Relaxed surfaces of Ni2GaZn (P21)

Miller indices refer to the conventional cell with roughly a = 4.6 Å, b = 4.6 Å, c = 4.6 Å, beta = 90.0°. A slab's termination, or an adsorbate's site, needn't be the most stable one. Unless it was free, the lattice is the bulk crystal's, which may come from another functional.

A (100) slab (4 Ga, 8 Ni and 4 Zn atoms), relaxed in r2SCAN:
16
Lattice="4.5779 0 0 0 4.5947 0 0 0 21.7976" pbc="T T F"
Zn 0.525 3.822 7.042
Ni 2.825 2.93 7.322
Ga 2.653 0.667 7.606
Ni 0.387 1.572 7.963
Ni 3.993 4.023 9.25
Ga 1.696 3.011 9.415
Ni 1.655 0.683 10.135
Zn 3.974 1.672 10.186
Zn 0.222 3.97 11.611
Ni 2.541 2.98 11.663
Ga 2.501 0.713 12.382
Ni 0.204 1.726 12.548
Ni 3.809 3.869 13.835
Ga 1.544 2.964 14.192
Ni 1.371 0.632 14.476
Zn 3.671 1.524 14.756

A (100) slab with H added as an adsorbate (8 Ga, 1 H, 16 Ni and 8 Zn atoms), relaxed in r2SCAN with the first 16 atoms held:
33
Lattice="4.5779 4.5947 0 -4.5779 4.5947 0 0 0 21.7976" pbc="T T F"
Zn 0.525 3.822 5.792
Zn 0.525 8.416 5.792
Ni -1.752 2.93 6.072
Ni 2.825 2.93 6.072
Ga -1.925 5.261 6.356
Ga 2.653 5.261 6.356
Ni 0.387 1.572 6.713
Ni 0.387 6.166 6.713
Ni -0.585 4.023 8
Ni 3.993 4.023 8
Ga -2.882 3.011 8.165
Ga 1.696 3.011 8.165
Zn -0.604 1.672 8.936
Ni -2.923 5.278 8.885
Ni 1.655 5.278 8.885
Zn -0.604 6.267 8.936
Ni -2.023 2.986 10.424
Ni 2.537 2.982 10.399
Zn 0.22 3.971 10.383
Zn 0.223 8.573 10.355
Ga -2.067 5.304 11.131
Ga 2.483 5.308 11.144
Ni 0.192 1.715 11.296
Ni 0.212 6.329 11.258
Ni 3.812 3.868 12.569
Ni -0.772 3.865 12.661
Ga 1.583 2.935 12.868
Ga 1.53 7.534 12.918
Ni -3.234 5.208 13.206
Ni 1.333 5.187 13.278
Zn -0.936 1.495 13.495
Zn -0.924 6.174 13.479
H -0.013 4.515 13.95

A (100) slab with H added as an adsorbate (8 Ga, 1 H, 16 Ni and 8 Zn atoms), relaxed in r2SCAN with the first 16 atoms held:
33
Lattice="4.5779 4.5947 0 -4.5779 4.5947 0 0 0 21.7976" pbc="T T F"
Zn 0.525 3.822 5.792
Zn 0.525 8.416 5.792
Ni -1.752 2.93 6.072
Ni 2.825 2.93 6.072
Ga -1.925 5.261 6.356
Ga 2.653 5.261 6.356
Ni 0.387 1.572 6.713
Ni 0.387 6.166 6.713
Ni -0.585 4.023 8
Ni 3.993 4.023 8
Ga -2.882 3.011 8.165
Ga 1.696 3.011 8.165
Zn -0.604 1.672 8.936
Ni -2.923 5.278 8.885
Ni 1.655 5.278 8.885
Zn -0.604 6.267 8.936
Ni -2.028 2.995 10.41
Ni 2.545 2.987 10.406
Zn 0.227 3.959 10.404
Zn 0.226 8.569 10.352
Ga -2.069 5.319 11.114
Ga 2.518 5.318 11.115
Ni 0.226 1.711 11.335
Ni 0.215 6.307 11.264
Ni 3.833 3.939 12.586
Ni -0.796 3.943 12.693
Ga 1.53 7.573 12.841
Ga 1.556 3.006 12.901
Ni 1.434 5.268 13.227
Ni -3.083 5.236 13.288
Zn -0.847 1.559 13.518
Zn -0.816 6.285 13.481
H -1.67 4.708 13.952

A (100) slab with H added as an adsorbate (8 Ga, 1 H, 16 Ni and 8 Zn atoms), relaxed in r2SCAN with the first 16 atoms held:
33
Lattice="4.5779 4.5947 0 -4.5779 4.5947 0 0 0 21.7976" pbc="T T F"
Zn 0.525 3.822 5.792
Zn 0.525 8.416 5.792
Ni -1.752 2.93 6.072
Ni 2.825 2.93 6.072
Ga -1.925 5.261 6.356
Ga 2.653 5.261 6.356
Ni 0.387 1.572 6.713
Ni 0.387 6.166 6.713
Ni -0.585 4.023 8
Ni 3.993 4.023 8
Ga -2.882 3.011 8.165
Ga 1.696 3.011 8.165
Zn -0.604 1.672 8.936
Ni -2.923 5.278 8.885
Ni 1.655 5.278 8.885
Zn -0.604 6.267 8.936
Zn 0.206 3.972 10.335
Ni -2.047 2.991 10.413
Ni 2.529 2.986 10.412
Zn 0.209 8.559 10.351
Ga 2.47 5.325 11.133
Ga -2.13 5.312 11.155
Ni 0.193 1.717 11.313
Ni 0.139 6.32 11.354
Ni -0.732 3.931 12.551
Ni 3.831 3.964 12.589
Ga 1.55 3.072 12.842
Ga -3.05 3.074 12.878
Ni 1.366 5.327 13.257
Ni -3.204 5.348 13.367
Zn -0.924 1.614 13.503
Zn -0.914 6.206 13.553
H -2.23 5.594 14.551

A (100) slab with CH3 added as an adsorbate (1 C, 8 Ga, 3 H, 16 Ni and 8 Zn atoms), relaxed in r2SCAN with the first 16 atoms held:
36
Lattice="4.5779 4.5947 0 -4.5779 4.5947 0 0 0 21.7976" pbc="T T F"
Zn 0.525 3.822 5.792
Zn 0.525 8.416 5.792
Ni -1.752 2.93 6.072
Ni 2.825 2.93 6.072
Ga -1.925 5.261 6.356
Ga 2.653 5.261 6.356
Ni 0.387 1.572 6.713
Ni 0.387 6.166 6.713
Ni -0.585 4.023 8
Ni 3.993 4.023 8
Ga -2.882 3.011 8.165
Ga 1.696 3.011 8.165
Zn -0.604 1.672 8.936
Ni -2.923 5.278 8.885
Ni 1.655 5.278 8.885
Zn -0.604 6.267 8.936
Zn 0.2 3.984 10.336
Zn 0.203 8.561 10.345
Ni -2.045 3.008 10.408
Ni 2.526 2.996 10.402
Ga 2.46 5.343 11.128
Ga -2.162 5.328 11.189
Ni 0.194 1.719 11.323
Ni 0.109 6.332 11.374
Ni -0.732 3.963 12.547
Ni 3.824 3.991 12.583
Ga -3.058 3.115 12.834
Ga 1.55 3.1 12.808
Ni 1.369 5.356 13.254
Zn -0.938 1.65 13.479
Ni -3.19 5.397 13.472
Zn -0.914 6.233 13.586
C -2.151 5.592 15.235
H -3.224 5.406 15.448
H -1.591 4.742 15.618
H -1.901 6.494 15.798

A (10-2) slab (10 Ga, 20 Ni and 10 Zn atoms), relaxed in r2SCAN:
40
Lattice="4.5947 0 0 0 10.1638 0 0 0 22.8921" pbc="T T F"
Ga 1.596 7.613 7.024
Zn 0.689 4.899 7.109
Zn 3.075 3.338 7.203
Ni 0.743 2.46 7.268
Ga 3.986 0.52 7.422
Ni 1.719 9.962 7.383
Ni 3.893 8.282 7.476
Ni 2.974 5.764 7.694
Ni 0.624 6.458 8.995
Ga 1.539 1.439 9.21
Ni 1.64 3.888 9.185
Ni 3.85 2.227 9.438
Zn 0.724 8.928 9.352
Zn 2.963 7.362 9.488
Ga 3.881 4.617 9.666
Ni 3.048 9.838 9.667
Ga 1.536 5.559 11.094
Ni 0.618 0.377 11.2
Zn 0.663 2.859 11.348
Ni 1.591 7.957 11.379
Zn 2.96 1.249 11.544
Ni 3.888 6.315 11.513
Ni 2.915 3.732 11.692
Ga 3.834 8.712 11.798
Ni 0.751 4.434 13.225
Ga 1.584 9.655 13.226
Zn 0.665 6.91 13.404
Ni 1.552 1.881 13.454
Zn 3.021 5.344 13.54
Ni 3.937 0.22 13.707
Ga 3.836 2.669 13.682
Ni 2.921 7.814 13.897
Ni 0.677 8.508 15.198
Ni 1.595 5.99 15.416
Ga 1.688 3.588 15.47
Ni 4.016 4.31 15.51
Ni 3.04 1.648 15.624
Zn 0.777 0.77 15.689
Zn 2.987 9.373 15.783
Ga 3.893 6.659 15.868

A (10-2) slab with H added as an adsorbate (20 Ga, 1 H, 40 Ni and 20 Zn atoms), relaxed in r2SCAN with the first 40 atoms held:
81
Lattice="9.1894 0 0 0 10.1638 0 0 0 22.8921" pbc="T T F"
Ga 1.596 7.613 5.774
Ga 6.19 7.613 5.774
Zn 0.689 4.899 5.859
Zn 5.284 4.899 5.859
Ni 0.743 2.46 6.018
Ni 5.337 2.46 6.018
Zn 3.075 3.338 5.953
Zn 7.669 3.338 5.953
Ni 1.719 9.962 6.133
Ni 6.314 9.962 6.133
Ga 3.986 0.52 6.172
Ga 8.581 0.52 6.172
Ni 3.893 8.282 6.226
Ni 8.487 8.282 6.226
Ni 2.974 5.764 6.444
Ni 7.569 5.764 6.444
Ni 0.624 6.458 7.745
Ni 5.218 6.458 7.745
Ni 1.64 3.888 7.935
Ni 6.234 3.888 7.935
Ga 1.539 1.439 7.96
Ga 6.134 1.439 7.96
Zn 0.724 8.928 8.102
Zn 5.319 8.928 8.102
Ni 3.85 2.227 8.188
Ni 8.444 2.227 8.188
Zn 2.963 7.362 8.238
Zn 7.557 7.362 8.238
Ga 3.881 4.617 8.416
Ga 8.476 4.617 8.416
Ni 3.048 9.838 8.417
Ni 7.643 9.838 8.417
Ga 1.536 5.559 9.844
Ga 6.131 5.559 9.844
Ni 0.618 0.377 9.95
Ni 5.213 0.377 9.95
Zn 0.663 2.859 10.098
Zn 5.258 2.859 10.098
Ni 1.591 7.957 10.129
Ni 6.186 7.957 10.129
Zn 2.956 1.245 10.291
Zn 7.55 1.244 10.292
Ni 3.879 6.307 10.276
Ni 8.486 6.326 10.257
Ni 2.917 3.738 10.446
Ni 7.509 3.726 10.434
Ga 8.425 8.719 10.548
Ga 3.832 8.711 10.558
Ni 0.746 4.448 11.959
Ni 5.332 4.438 11.979
Ga 1.585 9.651 11.972
Ga 6.17 9.654 11.981
Ni 1.57 1.882 12.22
Ni 6.159 1.883 12.213
Zn 0.665 6.919 12.15
Zn 5.257 6.913 12.153
Zn 3.031 5.324 12.328
Zn 7.607 5.35 12.271
Ga 3.853 2.654 12.415
Ga 8.442 2.67 12.417
Ni 3.929 0.223 12.467
Ni 8.534 0.215 12.455
Ni 7.511 7.813 12.639
Ni 2.919 7.817 12.678
Ni 0.669 8.511 13.947
Ni 5.25 8.502 13.948
Ga 1.609 3.591 14.176
Ga 6.274 3.571 14.205
Ni 1.571 5.999 14.163
Ni 6.189 5.97 14.159
Ni 8.569 4.337 14.257
Zn 0.813 0.781 14.416
Zn 5.387 0.775 14.44
Ni 7.666 1.653 14.363
Ni 3.092 1.757 14.435
Ni 3.981 4.192 14.364
Zn 2.98 9.429 14.529
Zn 7.572 9.376 14.526
Ga 3.896 6.603 14.598
Ga 8.466 6.677 14.626
H 3.849 2.868 15.319

A (10-2) slab with H added as an adsorbate (20 Ga, 1 H, 40 Ni and 20 Zn atoms), relaxed in r2SCAN with the first 40 atoms held:
81
Lattice="9.1894 0 0 0 10.1638 0 0 0 22.8921" pbc="T T F"
Ga 1.596 7.613 5.774
Ga 6.19 7.613 5.774
Zn 0.689 4.899 5.859
Zn 5.284 4.899 5.859
Ni 0.743 2.46 6.018
Ni 5.337 2.46 6.018
Zn 3.075 3.338 5.953
Zn 7.669 3.338 5.953
Ni 1.719 9.962 6.133
Ni 6.314 9.962 6.133
Ga 3.986 0.52 6.172
Ga 8.581 0.52 6.172
Ni 3.893 8.282 6.226
Ni 8.487 8.282 6.226
Ni 2.974 5.764 6.444
Ni 7.569 5.764 6.444
Ni 0.624 6.458 7.745
Ni 5.218 6.458 7.745
Ni 1.64 3.888 7.935
Ni 6.234 3.888 7.935
Ga 1.539 1.439 7.96
Ga 6.134 1.439 7.96
Zn 0.724 8.928 8.102
Zn 5.319 8.928 8.102
Ni 3.85 2.227 8.188
Ni 8.444 2.227 8.188
Zn 2.963 7.362 8.238
Zn 7.557 7.362 8.238
Ga 3.881 4.617 8.416
Ga 8.476 4.617 8.416
Ni 3.048 9.838 8.417
Ni 7.643 9.838 8.417
Ga 1.536 5.559 9.844
Ga 6.131 5.559 9.844
Ni 0.618 0.377 9.95
Ni 5.213 0.377 9.95
Zn 0.663 2.859 10.098
Zn 5.258 2.859 10.098
Ni 1.591 7.957 10.129
Ni 6.186 7.957 10.129
Zn 7.547 1.249 10.296
Zn 2.955 1.252 10.291
Ni 3.883 6.308 10.265
Ni 8.482 6.316 10.26
Ni 2.918 3.733 10.442
Ni 7.51 3.73 10.441
Ga 3.836 8.706 10.537
Ga 8.426 8.712 10.544
Ni 0.737 4.445 11.96
Ni 5.329 4.434 11.97
Ga 1.578 9.652 11.972
Ga 6.175 9.661 11.979
Zn 5.259 6.906 12.145
Ni 1.572 1.866 12.239
Ni 6.136 1.876 12.225
Zn 0.657 6.917 12.153
Zn 3.014 5.337 12.299
Zn 7.603 5.351 12.287
Ni 3.931 0.196 12.433
Ni 8.522 0.21 12.449
Ga 3.839 2.659 12.441
Ga 8.437 2.667 12.427
Ni 2.914 7.812 12.637
Ni 7.513 7.82 12.644
Ni 0.622 8.531 13.936
Ni 5.226 8.526 13.91
Ga 1.691 3.59 14.193
Ga 6.302 3.612 14.192
Ni 1.582 5.997 14.159
Ni 6.18 6.01 14.166
Ni 4.025 4.315 14.276
Ni 8.624 4.319 14.25
Zn 0.749 0.788 14.432
Ni 3.033 1.65 14.408
Ni 7.613 1.649 14.357
Zn 5.312 0.811 14.524
Zn 2.926 9.364 14.506
Zn 7.502 9.391 14.523
Ga 3.884 6.665 14.612
Ga 8.477 6.659 14.619
H 3.995 1.545 15.599

A (10-2) slab with CH3 added as an adsorbate (1 C, 20 Ga, 3 H, 40 Ni and 20 Zn atoms), relaxed in r2SCAN with the first 40 atoms held:
84
Lattice="9.1894 0 0 0 10.1638 0 0 0 22.8921" pbc="T T F"
Ga 1.596 7.613 5.774
Ga 6.19 7.613 5.774
Zn 0.689 4.899 5.859
Zn 5.284 4.899 5.859
Ni 0.743 2.46 6.018
Ni 5.337 2.46 6.018
Zn 3.075 3.338 5.953
Zn 7.669 3.338 5.953
Ni 1.719 9.962 6.133
Ni 6.314 9.962 6.133
Ga 3.986 0.52 6.172
Ga 8.581 0.52 6.172
Ni 3.893 8.282 6.226
Ni 8.487 8.282 6.226
Ni 2.974 5.764 6.444
Ni 7.569 5.764 6.444
Ni 0.624 6.458 7.745
Ni 5.218 6.458 7.745
Ni 1.64 3.888 7.935
Ni 6.234 3.888 7.935
Ga 1.539 1.439 7.96
Ga 6.134 1.439 7.96
Zn 0.724 8.928 8.102
Zn 5.319 8.928 8.102
Ni 3.85 2.227 8.188
Ni 8.444 2.227 8.188
Zn 2.963 7.362 8.238
Zn 7.557 7.362 8.238
Ga 3.881 4.617 8.416
Ga 8.476 4.617 8.416
Ni 3.048 9.838 8.417
Ni 7.643 9.838 8.417
Ga 1.536 5.559 9.844
Ga 6.131 5.559 9.844
Ni 0.618 0.377 9.95
Ni 5.213 0.377 9.95
Zn 0.663 2.859 10.098
Zn 5.258 2.859 10.098
Ni 1.591 7.957 10.129
Ni 6.186 7.957 10.129
Zn 7.551 1.245 10.291
Zn 2.96 1.252 10.289
Ni 3.872 6.294 10.29
Ni 8.487 6.325 10.257
Ni 7.507 3.729 10.438
Ni 2.922 3.742 10.465
Ga 8.425 8.72 10.546
Ga 3.832 8.706 10.556
Ni 0.72 4.469 11.925
Ni 5.303 4.442 11.984
Ga 1.584 9.655 11.97
Ga 6.161 9.655 11.978
Ni 1.579 1.883 12.217
Ni 6.159 1.887 12.204
Zn 0.66 6.931 12.153
Zn 5.254 6.92 12.152
Zn 7.589 5.359 12.267
Ga 8.45 2.672 12.417
Zn 3.029 5.313 12.364
Ni 3.915 0.227 12.456
Ni 8.531 0.217 12.453
Ga 3.852 2.651 12.468
Ni 7.508 7.821 12.637
Ni 2.916 7.824 12.684
Ni 0.665 8.529 13.95
Ni 5.242 8.502 13.95
Ga 1.601 3.614 14.086
Ga 6.3 3.589 14.139
Ni 1.555 6.024 14.17
Ni 6.189 5.99 14.165
Ni 8.574 4.367 14.251
Zn 0.813 0.8 14.406
Zn 5.391 0.764 14.398
Ni 7.661 1.656 14.361
Ni 3.091 1.809 14.531
Ni 3.995 4.184 14.46
Zn 7.563 9.381 14.528
Zn 2.98 9.456 14.525
Ga 3.887 6.607 14.587
Ga 8.459 6.7 14.639
C 3.707 2.79 16.142
H 3.972 3.878 16.272
H 4.539 2.252 16.598
H 2.814 2.683 16.764
